Relaxed point defects in Zr2Ta2C3 (C2/m)

Each is one defect in a periodic cell, named by the atoms that it adds and removes. Nearby atoms may have rearranged, and its site needn't be the most stable one. Unless it was free, the lattice is the bulk crystal's, which may come from another functional.

One interstitial C atom (C31Ta20Zr20), relaxed in r2SCAN with the lattice free:
71
Lattice="-4.1137 -8.1375 -5.4003 4.1136 -8.1376 5.4003 -10.9003 0 -0.0497" pbc="T T T"
C -4.144 -8.14 -5.391
Zr -11.122 -8.14 -4.778
C -12.679 -9.765 -4.091
C -12.679 -6.515 -4.091
C -7.276 -8.14 -4.015
Ta -8.678 -9.681 -3.459
Ta -3.105 -8.14 -3.505
Ta -8.678 -6.598 -3.459
C -10.248 -8.14 -2.743
Ta -11.954 -13.011 -1.962
Ta -6.516 -11.372 -1.96
Ta -11.817 -9.681 -2.027
Ta -11.817 -6.598 -2.027
Ta -6.516 -4.908 -1.96
Ta -11.954 -3.268 -1.962
Ta -6.49 -8.14 -1.932
C -7.835 -13.019 -1.434
C -2.365 -11.404 -1.406
C -7.817 -9.765 -1.396
C -2.319 -8.14 -1.422
C -7.817 -6.515 -1.396
C -2.365 -4.875 -1.406
C -7.835 -3.261 -1.434
Zr -9.441 -14.648 -0.828
Zr -9.414 -11.409 -0.763
Zr -3.944 -9.774 -0.797
Zr -3.944 -6.506 -0.797
Zr -9.414 -4.871 -0.763
Zr -9.441 -1.632 -0.828
Zr -3.977 -13.031 -0.745
Zr -9.373 -8.14 -0.709
Zr -3.977 -3.248 -0.745
C -5.481 -14.65 -0.055
C -5.481 -1.63 -0.055
C -0.021 -13.025 0.008
C -5.46 -11.392 -0.044
C 0 -9.767 0.018
C -5.451 -8.14 -0.046
C 0 -6.513 0.018
C -5.46 -4.888 -0.044
C -0.021 -3.255 0.008
Zr -6.968 -13.008 0.676
Zr -1.504 -11.386 0.708
Zr -6.94 -9.77 0.742
Zr -1.498 -8.14 0.724
Zr -6.94 -6.51 0.742
Zr -1.504 -4.894 0.708
Zr -6.968 -3.271 0.676
Zr -1.537 -14.643 0.76
Zr -1.537 -1.636 0.76
C -8.547 -11.399 1.348
C -3.091 -9.769 1.334
C -3.091 -6.511 1.334
C -8.547 -4.881 1.348
C -3.116 -13.013 1.37
C -8.531 -8.14 1.407
C -3.116 -3.267 1.37
Ta -4.422 -8.14 1.844
Ta 1.035 -13.045 1.923
Ta -4.428 -11.406 1.875
Ta 1.031 -9.774 1.94
Ta 1.031 -6.506 1.94
Ta -4.428 -4.874 1.875
Ta 1.035 -3.234 1.923
Ta -2.398 -9.774 3.424
Ta -2.398 -6.506 3.424
Ta -7.845 -8.14 3.47
C -3.737 -8.14 3.907
C 1.723 -9.769 4.03
C 1.723 -6.511 4.03
Zr 0.131 -8.14 4.639
